Relaxed structures: GaAs0.375Sb0.625/Al0.5Ga0.5As0.375Sb0.625 on InP(001)

Each layer is strained to the substrate's lattice, and an alloy is one quasirandom cell.

A superlattice of the two layers (Al14As18Ga34Sb30), relaxed in r2SCAN:
96
Lattice="8.3226 0 0 0 8.3226 0 0 0 36.0113" pbc="T T T"
Ga 4.091 0.018 0.791
Ga 4.06 4.14 0.834
Ga 0.09 8.302 0.845
Ga 0.111 4.186 0.893
As 2.11 0.008 2.274
Sb 6.229 0.005 2.305
As 2.108 4.155 2.326
Sb 6.225 4.157 2.314
Ga 2.093 2.072 3.721
Ga 2.153 6.253 3.673
Ga 6.139 6.243 3.837
Ga 6.24 2.08 3.876
As 0.031 2.077 5.174
As 4.135 2.077 5.176
Sb 0.021 6.247 5.235
As 4.113 6.247 5.191
Ga 4.144 0.006 6.558
Ga 4.141 4.155 6.553
Ga 0.01 0.128 6.668
Ga 0.013 4.034 6.661
Sb 2.113 0.044 8.183
Sb 6.205 0.04 8.189
Sb 2.112 4.118 8.184
Sb 6.206 4.122 8.187
Ga 2.079 6.244 9.669
Ga 6.244 6.244 9.725
Ga 2.189 2.079 9.795
Ga 6.125 2.079 9.84
Sb 0.03 2.077 11.284
As 4.121 2.076 11.283
Sb 0.039 6.247 11.279
Sb 4.127 6.246 11.267
Ga 4.074 4.055 12.735
Ga 4.065 0.106 12.754
Ga 0.112 4.16 12.849
Ga 0.116 0.003 12.868
Sb 6.216 4.128 14.245
As 2.13 0.032 14.296
Sb 6.213 0.036 14.264
As 2.131 4.13 14.255
Ga 2.187 6.218 15.623
Ga 2.1 2.106 15.722
Ga 6.114 6.235 15.744
Ga 6.245 2.092 15.857
Sb 0.013 6.224 17.126
As 0.031 2.111 17.17
As 4.148 2.105 17.177
As 4.131 6.217 17.163
Al 4.155 8.317 18.483
Al 0.009 0.101 18.57
Ga 4.191 4.161 18.592
Al 8.26 4.073 18.661
Sb 2.11 0.006 20.117
Sb 6.216 0.005 20.121
As 6.212 4.145 20.052
Sb 2.097 4.157 20.183
Al 6.199 2.215 21.587
Al 6.239 6.097 21.569
Al 2.124 2.047 21.732
Ga 2.088 6.275 21.714
Sb 8.287 2.093 23.192
Sb 8.295 6.223 23.23
Sb 4.199 2.097 23.305
Sb 4.192 6.222 23.251
Al 8.194 0.02 24.799
Ga 0.095 4.136 24.799
Ga 4.285 8.307 24.847
Ga 4.056 4.175 24.871
Sb 2.07 0.003 26.286
As 6.266 0.023 26.317
As 2.048 4.141 26.305
Sb 6.263 4.152 26.28
Ga 1.988 6.134 27.747
Ga 6.33 6.321 27.713
Al 6.249 2.002 27.803
Ga 2.078 2.168 27.807
As 4.182 2.113 29.187
As 8.307 2.095 29.19
Sb 4.18 6.229 29.199
As 8.297 6.222 29.183
Al 0.008 8.317 30.514
Al 4.15 0.123 30.621
Al 8.208 4.16 30.592
Ga 4.282 4.075 30.699
Sb 2.062 4.151 32.101
Sb 2.047 0.01 32.153
Sb 6.273 0.011 32.161
As 6.283 4.136 32.164
Al 6.248 6.129 33.643
Al 2.035 2.097 33.713
Al 6.286 2.182 33.676
Ga 2.091 6.223 33.679
Sb 4.152 2.102 35.229
Sb 0.008 2.107 35.341
Sb 0.025 6.218 35.264
Sb 4.153 6.218 35.261
